Relaxed structures: Ag5Zn8 with Sn on 6 of 16 Zn sites

The cell and atoms relaxed within their starting symmetry. The learned potential PET-MAD chose the sites of any additives.

The crystal (Ag10Sn6Zn10), relaxed in r2SCAN:
26
Lattice="8.7578 -0.2949 0.4231 -3.1816 8.0328 -0.7014 -2.4642 -4.3335 7.2192" pbc="T T T"
Ag -2.046 5.433 -0.235
Zn -0.598 1.498 -0.092
Zn 1.587 0.036 0.111
Ag 3.977 4.398 0.68
Zn 4.759 6.942 0.815
Zn -0.292 3.64 1.459
Sn 3.747 1.532 1.643
Ag 2.751 -1.082 2.351
Ag 0.677 1.126 2.413
Sn -2.748 4.373 2.381
Ag 6.535 1.093 2.477
Zn 2.053 3.624 2.563
Sn 5.679 -1.647 3.232
Ag 0.015 5.156 3.76
Zn -0.798 2.577 4.074
Ag -3.491 2.18 4.455
Sn 0.774 -0.726 4.594
Ag 3.888 4.623 4.564
Zn 3.571 -0.241 4.901
Sn 2.249 2.201 5.009
Zn -2.993 -0.778 5.567
Zn 1.07 -3.341 6.009
Ag 0.194 3.659 6.362
Sn -1.547 1.421 6.638
Ag -0.737 -1.386 6.988
Zn 3.418 -1.758 7.092
